Relaxed point defects in SnI2Sr3 (C2/m)

Each is one defect in a periodic cell, named by the atoms that it adds and removes. Nearby atoms may have rearranged, and its site needn't be the most stable one. Unless it was free, the lattice is the bulk crystal's, which may come from another functional.

Sr in place of one I atom (I15Sn8Sr25, charge +2, atomic moments summing to 0.2 μB), relaxed in r2SCAN+rVV10:
48
Lattice="7.0121 7.3109 -7.8149 -7.0121 7.3109 7.8149 9.9103 7.3109 7.8137" pbc="T T T"
I 5.676 7.045 -3.943
Sr 5.628 12.288 -2.399
Sr 2.155 11.949 -1.954
Sr 11.2 12 -1.942
Sr 2.992 7.246 -1.781
Sr 7.354 9.309 -1.82
Sr 2.652 2.688 -1.698
Sn 4.337 9.916 -0.504
Sn 8.305 12.196 -0.482
I 0.025 7.348 0.013
I 12.623 14.616 0.003
Sn -0.002 2.433 0.115
Sn 4.206 4.911 0.057
Sr 1.63 9.976 1.524
Sr 9.583 14.541 1.549
Sr 5.431 7.438 1.565
Sr 9.888 10.054 1.607
Sr 5.757 12.016 1.554
Sr 1.252 14.524 1.62
Sr 14.075 11.976 1.733
Sr 1.505 4.687 1.83
I 3.017 7.669 3.823
I 7.069 9.712 3.82
I 2.963 12.284 3.818
I 7.06 14.442 3.836
I 3.026 16.617 3.802
I -1.394 9.663 3.891
I 11.165 12.337 3.864
I 11.072 16.633 3.916
Sr 0.527 7.813 6
Sr 8.258 17.199 6.04
Sr -0.099 12.013 6.13
Sr 8.61 7.372 6.163
Sr 4.25 10.043 6.196
Sr 8.403 12.007 6.217
Sr 4.554 14.509 6.176
I -2.748 7.305 7.516
Sn 5.553 17.102 7.749
Sn 9.724 19.445 7.819
Sn 1.546 9.929 7.956
I 1.575 14.469 8.033
Sn 5.764 12.171 8.057
Sr -1.238 9.97 9.548
Sr 6.885 14.755 9.559
Sr 7.222 9.826 9.697
Sr 3.072 12.009 9.781
I 0.024 12.481 11.692
I 4.176 14.827 11.733

Sr in place of one Sn atom (I16Sn7Sr25, charge +4), relaxed in r2SCAN+rVV10:
48
Lattice="7.0121 7.3109 -7.8149 -7.0121 7.3109 7.8149 9.9103 7.3109 7.8137" pbc="T T T"
I 5.634 7.168 -3.892
I 9.974 9.215 -3.703
Sr 2.654 11.96 -1.818
Sr 2.856 7.219 -1.742
Sr 6.98 9.801 -1.738
Sr 11.361 11.901 -1.462
Sn 4.185 9.643 -0.216
Sn 8.471 12.147 -0.053
Sr 0.031 4.189 0.042
Sn 3.608 4.622 0.143
I 12.681 14.608 0.108
Sr 5.303 7.202 1.541
Sr 5.609 11.896 1.451
Sr 9.947 9.834 1.714
Sr 1.565 10.041 1.651
Sr 1.301 14.674 1.679
Sr 9.594 14.664 1.654
Sr 2.147 4.778 2.992
I -1.151 4.911 3.713
I 6.948 9.272 3.688
I 3.06 12.362 3.84
I 2.894 7.752 3.918
I -1.297 9.549 3.916
I 6.995 15.008 3.874
I 11.208 16.828 3.889
I 11.057 12.218 4.078
Sr 7.781 12.094 4.95
Sr -4.155 9.684 5.799
Sr 0.307 7.381 6.14
Sr 8.621 7.39 6.115
Sr 4.168 9.951 6.112
Sr 8.336 17.357 6.114
Sr -0.285 11.983 6.18
Sr 4.589 14.506 6.287
I -2.765 7.288 7.691
Sn 6.247 11.935 7.728
Sn 1.439 9.882 7.825
I 1.448 14.489 7.831
I 9.887 14.828 7.76
Sn 9.912 19.657 7.79
Sn 5.736 16.955 8.016
Sr -1.296 9.933 9.527
Sr 3.173 11.974 9.479
Sr 7.06 14.539 9.547
Sr 7.273 19.274 9.602
Sr 7.052 9.674 9.828
I 4.283 14.501 11.694
I -0.16 12.378 11.764

Sr in place of one Sn atom (I16Sn7Sr25, charge +3, atomic moments summing to 0.2 μB), relaxed in r2SCAN+rVV10:
48
Lattice="7.0121 7.3109 -7.8149 -7.0121 7.3109 7.8149 9.9103 7.3109 7.8137" pbc="T T T"
I 5.597 7.049 -3.819
Sr 6.946 9.768 -1.773
Sr 2.659 12.003 -1.789
Sr 2.832 7.189 -1.716
Sr 11.382 11.906 -1.498
Sn 4.163 9.634 -0.209
Sn 8.474 12.121 -0.092
Sr -0.003 4.117 0.093
I 12.701 14.635 0.104
Sn 3.536 4.562 0.197
Sr 5.613 11.902 1.452
Sr 5.222 7.152 1.556
Sr 1.531 10.089 1.649
Sr 9.625 14.657 1.611
Sr 9.97 9.807 1.69
Sr 1.268 14.835 1.722
Sr 1.943 4.645 3.058
I 6.825 9.264 3.642
I 3.063 12.366 3.834
I 11.27 12.426 3.801
I 2.804 7.687 3.898
I -1.36 9.599 3.928
I 7.101 14.921 3.883
I 11.229 16.881 3.89
I -1.36 5.153 3.965
I 3.141 16.511 4.149
Sr 8.014 11.958 4.92
Sr -4.305 9.718 5.736
Sr 8.648 7.551 6.114
Sr 4.176 9.92 6.074
Sr 8.383 17.402 6.122
Sr 0.264 7.39 6.154
Sr -0.357 11.947 6.225
Sr 4.684 14.43 6.26
I -2.79 7.326 7.708
Sn 6.336 11.859 7.692
Sn 1.443 9.88 7.819
I 1.445 14.473 7.811
I 9.888 14.826 7.774
Sn 9.909 19.762 7.803
Sn 5.757 16.936 7.977
Sr 3.22 11.949 9.439
Sr 7.063 14.521 9.529
Sr -1.29 9.907 9.569
Sr 7.252 19.294 9.578
Sr 7.166 9.686 9.944
I 4.295 14.424 11.631
I -0.122 12.392 11.756

I in place of one Sn atom (I33Sn15Sr48, charge +3), relaxed in r2SCAN+rVV10:
96
Lattice="5.563 0 -15.6292 -8.4612 -14.6218 0.0006 -8.4612 14.6218 0.0006" pbc="T T T"
Sn -7.14 -4.869 -15.626
I 1.402 0.03 -15.612
Sr -5.918 -7.302 -13.928
Sr -1.357 -4.676 -13.877
Sr -5.579 -2.663 -13.874
Sr 2.843 -2.659 -13.862
Sr -1.714 -0.02 -13.935
Sr -5.57 2.607 -13.867
Sr -1.387 4.685 -13.884
Sr -5.901 7.308 -13.944
Sr -1.364 9.901 -13.878
Sr -1.219 -9.748 -13.751
Sr -10.04 -0.231 -13.832
Sr 2.606 2.627 -13.747
I -4.186 -9.674 -11.861
I -4.275 -14.499 -11.846
I -8.625 2.229 -11.829
I -4.284 -5.134 -11.729
I -8.512 -2.28 -11.684
I -0.035 -2.223 -11.739
I -4.324 -0.004 -11.736
I -0.089 2.227 -11.711
I -4.288 5.073 -11.737
I -8.494 7.315 -11.713
I -0.052 7.269 -11.728
I -4.266 9.534 -11.735
Sr -2.985 -2.646 -9.554
Sr -7.231 -9.95 -9.51
Sr -2.663 -7.342 -9.497
Sr -7.199 -4.735 -9.513
Sr -11.424 -2.666 -9.507
Sr -6.89 -0.023 -9.474
Sr 1.57 -0.018 -9.489
Sr -11.43 2.589 -9.515
Sr -2.988 2.607 -9.535
Sr -7.183 4.685 -9.529
Sr -2.657 7.292 -9.48
Sr -7.199 9.931 -9.543
Sn -5.68 -12.184 -7.815
I -5.68 -7.353 -7.814
Sn -9.906 -4.885 -7.787
Sn -1.453 -4.885 -7.841
Sn -5.679 -2.481 -7.814
I -9.908 -0.026 -7.812
I -1.452 -0.026 -7.817
Sn -5.679 2.44 -7.814
Sn -9.896 4.831 -7.834
Sn -1.462 4.831 -7.794
I -5.679 7.307 -7.814
Sn -5.68 12.16 -7.814
Sr -4.469 -0.023 -6.155
Sr -4.128 -9.95 -6.119
Sr -8.695 -7.341 -6.131
Sr -4.16 -4.735 -6.116
Sr 0.065 -2.666 -6.121
Sr -8.374 -2.646 -6.074
Sr -12.929 -0.017 -6.139
Sr -8.371 2.607 -6.093
Sr 0.071 2.588 -6.114
Sr -4.176 4.685 -6.1
Sr -8.701 7.292 -6.149
Sr -4.159 9.931 -6.085
I -7.075 -5.135 -3.899
I -2.847 -2.281 -3.944
I -11.325 -2.222 -3.889
I -7.034 -0.004 -3.892
I -11.27 2.227 -3.917
I -7.069 5.072 -3.89
I -11.305 7.268 -3.902
I -2.866 7.315 -3.915
I -7.093 9.534 -3.892
I -7.083 -14.499 -3.782
I -7.17 -9.676 -3.769
I -2.736 2.227 -3.799
Sr -10.14 -9.748 -1.879
Sr -13.964 2.627 -1.88
Sr -10.002 -4.675 -1.752
Sr -14.202 -2.659 -1.766
Sr -5.778 -2.663 -1.755
Sr -1.318 -0.232 -1.796
Sr -5.788 2.606 -1.76
Sr -9.994 9.9 -1.75
Sr -5.438 -7.303 -1.702
Sr -9.644 -0.019 -1.693
Sr -9.97 4.685 -1.744
Sr -5.458 7.308 -1.684
I -8.461 -12.174 0
I -8.46 -7.428 -0.002
Sn -4.218 -4.869 -0.003
Sn -8.46 -2.479 0
I -12.759 0.03 -0.014
Sn -8.461 2.458 0.001
Sn -12.739 4.809 0
Sn -4.182 4.809 0.001
I -8.46 7.302 0.001
Sn -8.461 12.193 0.001

Sn in place of one I atom (I31Sn17Sr48, charge -3), relaxed in r2SCAN+rVV10:
96
Lattice="5.563 0 -15.6292 -8.4612 -14.6218 0.0006 -8.4612 14.6218 0.0006" pbc="T T T"
Sn -7.09 -4.894 -15.593
Sn 1.325 -4.838 -15.609
I 1.344 0.021 -15.625
Sn -7.207 4.874 -15.567
Sn -2.892 12.148 -15.608
Sr -10.161 0.03 -13.957
Sr -1.688 0.005 -13.961
Sr -1.406 -4.727 -13.899
Sr -5.595 -2.618 -13.907
Sr 2.862 -2.605 -13.885
Sr -5.63 2.644 -13.887
Sr -1.323 4.675 -13.914
Sr -5.923 7.317 -13.936
Sr -1.343 9.924 -13.891
Sr -1.632 -9.886 -13.76
Sr -5.813 -7.461 -13.819
Sr 2.979 2.846 -13.752
I -0.214 7.377 -11.813
Sn -4.287 -9.485 -11.723
I -4.283 -4.874 -11.725
I -8.502 -2.242 -11.717
I -0.071 -2.243 -11.728
I -4.288 0.001 -11.723
I -8.422 2.175 -11.741
I -0.153 2.175 -11.705
I -4.286 5.07 -11.723
I -4.284 9.563 -11.724
I -4.287 14.522 -11.723
I -8.357 7.379 -11.633
Sr -6.942 -9.886 -9.685
Sr -11.553 2.846 -9.693
Sr -2.76 -7.461 -9.626
Sr -11.436 -2.605 -9.56
Sr -2.944 2.644 -9.558
Sr -7.23 9.924 -9.554
Sr -7.166 -4.728 -9.547
Sr -2.978 -2.617 -9.538
Sr -6.886 0.005 -9.484
Sr 1.588 0.029 -9.489
Sr -7.252 4.675 -9.53
Sr -2.65 7.317 -9.511
Sn -1.483 -4.894 -7.853
Sn -1.367 4.874 -7.879
Sn -9.897 -4.838 -7.837
Sn -5.685 -2.461 -7.804
I -9.917 0.019 -7.819
I -1.437 0.001 -7.806
Sn -5.647 2.46 -7.819
I -5.667 7.306 -7.805
Sn -5.681 12.148 -7.837
Sn -5.689 -12.196 -7.739
Sn -9.875 4.843 -7.721
I -5.663 -7.268 -7.619
Sr -4.136 -9.958 -6.065
Sr -8.696 -7.295 -6.143
Sr -4.136 -4.678 -6.068
Sr 0.068 -2.668 -6.121
Sr -8.395 -2.599 -6.101
Sr -12.933 -0.018 -6.138
Sr -4.461 -0.004 -6.147
Sr -8.356 2.619 -6.07
Sr 0.092 2.653 -6.082
Sr -4.079 4.687 -6.123
Sr -8.709 7.311 -6.132
Sr -4.146 9.933 -6.112
I -7.068 -9.502 -3.909
I -7.067 -5.013 -3.91
I -11.303 -2.236 -3.921
I -2.834 -2.235 -3.896
I -7.068 -0.005 -3.907
I -11.306 2.192 -3.878
I -2.832 2.192 -3.938
I -7.068 5.087 -3.907
I -11.283 7.347 -3.878
I -2.852 7.345 -3.941
I -7.067 9.548 -3.908
I -7.068 14.512 -3.908
Sr -10.001 -9.957 -1.751
Sr -5.44 -7.295 -1.675
Sr -10.001 -4.677 -1.749
Sr -14.204 -2.668 -1.695
Sr -5.74 -2.599 -1.716
Sr -9.675 -0.004 -1.669
Sr -1.204 -0.018 -1.679
Sr -5.78 2.619 -1.746
Sr -14.229 2.653 -1.733
Sr -10.058 4.687 -1.694
Sr -5.426 7.311 -1.683
Sr -9.991 9.933 -1.704
I -8.472 -7.265 -0.196
Sn -8.448 -12.196 -0.077
Sn -4.262 4.843 -0.094
Sn -8.451 -2.461 -0.013
I -12.697 0.001 -0.008
Sn -8.489 2.46 0.002
I -8.469 7.306 -0.01

One I vacancy (I31Sn16Sr48, charge -1), relaxed in r2SCAN+rVV10:
95
Lattice="5.563 0 -15.6292 -8.4612 -14.6218 0.0006 -8.4612 14.6218 0.0006" pbc="T T T"
Sr -1.489 -9.731 -13.994
Sr -5.693 -7.312 -14.038
Sr -1.487 -4.888 -13.99
Sr -10.155 0.02 -13.956
Sr -1.696 -0.019 -13.955
Sr -5.922 7.311 -13.959
Sr -5.599 -2.628 -13.904
Sr 2.849 -2.646 -13.902
Sr -5.614 2.647 -13.902
Sr 2.863 2.627 -13.905
Sr -1.344 4.687 -13.905
Sr -1.344 9.934 -13.905
I -4.325 -9.578 -11.669
I -8.456 -7.312 -11.738
I -4.326 -5.048 -11.668
I -0.076 -2.256 -11.729
I -8.517 -2.215 -11.727
I -4.297 0.013 -11.729
I 4.167 -0.012 -11.73
I -0.056 2.214 -11.728
I -8.536 2.256 -11.731
I -4.273 5.085 -11.727
I -8.451 7.31 -11.654
I -4.272 9.536 -11.727
Sr -11.44 -2.637 -9.553
Sr -2.979 2.637 -9.553
Sr -7.224 4.691 -9.551
Sr -7.224 9.93 -9.55
Sr -7.2 -9.953 -9.55
Sr -2.662 -7.312 -9.492
Sr -7.201 -4.67 -9.55
Sr -2.977 -2.618 -9.55
Sr -6.896 0.029 -9.504
Sr 1.566 -0.029 -9.504
Sr -11.437 2.618 -9.548
Sr -2.62 7.31 -9.517
Sn -5.679 -12.192 -7.815
I -5.68 -7.311 -7.816
Sn -9.9 -4.852 -7.82
Sn -1.46 -4.851 -7.811
Sn -5.68 -2.43 -7.816
I -9.911 0 -7.816
I -1.449 0 -7.817
Sn -5.68 2.477 -7.816
Sn -9.921 4.851 -7.81
Sn -1.438 4.851 -7.82
I -5.68 7.311 -7.816
Sn -5.68 12.144 -7.815
Sr -4.158 -9.953 -6.081
Sr -8.698 -7.311 -6.139
Sr -4.159 -4.669 -6.082
Sr -8.383 -2.618 -6.082
Sr 0.081 -2.637 -6.079
Sr -12.924 -0.03 -6.126
Sr -4.464 0.029 -6.128
Sr -8.38 2.636 -6.078
Sr 0.079 2.617 -6.082
Sr -4.136 4.691 -6.081
Sr -8.739 7.311 -6.115
Sr -4.136 9.93 -6.081
I -7.033 -9.575 -3.965
I -7.034 -5.044 -3.963
I -2.911 7.311 -3.978
I -2.902 -7.31 -3.893
I -11.282 -2.256 -3.902
I -2.843 -2.215 -3.905
I -15.523 -0.014 -3.901
I -7.063 0.009 -3.901
I -11.303 2.214 -3.903
I -2.821 2.255 -3.903
I -7.087 5.085 -3.904
I -7.087 9.536 -3.904
Sr -14.206 -2.647 -1.729
Sr -5.761 -2.627 -1.726
Sr -9.664 -0.02 -1.674
Sr -1.202 0.018 -1.676
Sr -14.221 2.628 -1.727
Sr -5.746 2.645 -1.73
Sr -10.015 4.687 -1.727
Sr -5.438 7.31 -1.672
Sr -10.015 9.935 -1.726
Sr -9.873 -9.736 -1.643
Sr -5.664 -7.31 -1.595
Sr -9.87 -4.889 -1.639
Sn -8.461 -12.142 -0.002
Sn -12.668 -4.867 -0.002
Sn -4.253 -4.865 0.001
Sn -8.461 -2.48 0.001
I -12.692 0 -0.001
I -4.23 0 0
Sn -8.461 2.456 -0.001
Sn -12.715 4.866 0
Sn -4.207 4.865 -0.003
I -8.462 7.311 -0.001
Sn -8.46 12.165 -0.001
